Relaxed crystal structures

Bi2W3O10(TeO3)2 (C2/c), relaxed in r2SCAN:
{"group": "C2/c", "cell": {"a": 21.457, "b": 5.57, "c": 12.953, "beta": 124.2}, "sites": [["Bi", "8f", 0.2227, 0.1726, 0.3443], ["W", "4e", 0, 0.3605, 0.25], ["W", "8f", 0.1276, 0.145, 0.9646], ["Te", "8f", 0.0936, 0.303, 0.6555], ["O", "8f", 0.0436, 0.343, 0.8763], ["O", "8f", 0.0476, 0.1548, 0.3753], ["O", "8f", 0.0848, 0.4173, 0.2391], ["O", "8f", 0.1202, 0.111, 0.794], ["O", "8f", 0.1256, 0.0644, 0.0971], ["O", "8f", 0.1964, 0.3722, 0.0295], ["O", "8f", 0.1925, 0.3943, 0.7183], ["O", "8f", 0.1953, 0.1145, 0.4909]]}
